Relaxed structures from a DFT study of the aqueous cleavage of the Ge-Si bond of GeH(OH)2-SiH3 (a cluster model of SiGe) by HF2⁻; 3 further explicit waters

They can include metastable forms and fragments. Learned potentials proposed many of the starting structures.

The reactants' complex (2 F, 1 Ge, 13 H, 5 O and 1 Si atoms, charge -1, singlet), relaxed in B3LYP-D4 in a continuum of water:
22
pbc="F F F"
O 0.165 1.518 -0.912
Ge 0.21 -0.127 -1.686
O 0.689 -1.309 -0.389
Si -1.961 -0.697 -2.533
F 0.657 -0.804 3.336
F -0.962 -1.127 1.715
O 2.502 2.054 0.514
O 2.689 -0.616 1.411
O -1.822 1.279 0.974
H -0.572 1.55 -0.251
H 1.415 -0.082 -2.633
H 0.023 -1.325 0.342
H -1.887 -2.008 -3.225
H -2.409 0.349 -3.485
H -2.909 -0.783 -1.395
H -1.571 0.367 1.268
H 1.677 1.931 -0.008
H 2.655 1.162 0.896
H 2.115 -0.657 2.202
H 2.08 -0.898 0.687
H -2.692 1.178 0.559
H -0.094 -0.955 2.613

The products' complex (2 F, 1 Ge, 13 H, 5 O and 1 Si atoms, charge -1, singlet), relaxed in B3LYP-D4 in a continuum of water:
22
pbc="F F F"
O 0.801 1.33 -0.854
Ge 0.709 1.528 0.948
O -0.104 0.187 1.861
Si 2.268 -2.445 0.065
F -1.014 2.293 0.7
F 2.375 0.647 1.13
O -1.325 0.029 -2.08
O -3.081 1.916 -0.958
O -1.662 -1.526 0.252
H 1.629 0.875 -1.078
H 1.21 2.791 1.643
H 0.573 -0.431 2.182
H 2.174 -3.853 -0.402
H 3.7 -2.086 0.205
H 1.618 -1.565 -0.932
H -0.528 0.468 -1.7
H -2.05 0.645 -1.835
H 1.587 -2.334 1.377
H -3.792 1.487 -0.458
H -2.364 2.068 -0.299
H -1.148 -0.942 0.851
H -1.577 -1.082 -0.62

An intermediate (2 F, 1 Ge, 13 H, 5 O and 1 Si atoms, charge -1, singlet), relaxed in B3LYP-D4 in a continuum of water:
22
pbc="F F F"
O 1.056 -1.141 -0.978
Ge 1.004 0.217 0.262
O 2 -0.861 1.609
Si -0.978 0.356 1.593
F 0.134 1.308 -1.207
F 4.313 -1.291 1.252
O -2.081 0.288 -2.399
O -0.802 3.669 -0.339
O -1.388 -2.279 -1.441
H 1.648 -1.841 -0.66
H 2.18 1.199 0.202
H 1.553 -1.679 1.877
H -2.159 0.757 0.795
H -0.756 1.346 2.679
H -1.224 -0.976 2.206
H 3.287 -1.112 1.406
H -1.296 0.719 -1.995
H -1.986 -0.644 -2.109
H -0.472 2.807 -0.683
H -1.76 3.547 -0.258
H -1.782 -2.474 -0.578
H -0.49 -1.915 -1.236

An intermediate (2 F, 1 Ge, 13 H, 5 O and 1 Si atoms, charge -1, singlet), relaxed in B3LYP-D4 in a continuum of water:
22
pbc="F F F"
O -1.169 0.687 1.21
Ge -0.916 2.043 0.095
O 0.445 1.743 -1.01
Si -2.474 -1.898 -0.223
F -2.363 2.094 -0.948
F 1.754 -2.035 0.361
O 2.69 1.756 0.657
O 1.339 -0.252 1.89
O 0.6 -0.817 -1.819
H -1.613 -0.144 0.772
H -0.772 3.39 0.779
H 0.486 0.794 -1.327
H -2.254 -3.337 0.228
H -3.946 -2.023 -0.6
H -1.914 -2.068 -1.641
H 1.566 -1.264 1.053
H 3.487 1.44 0.205
H 2.004 1.826 -0.046
H 0.407 0.048 1.733
H 1.897 0.491 1.534
H 1.053 -1.297 -1.092
H -0.306 -1.179 -1.809
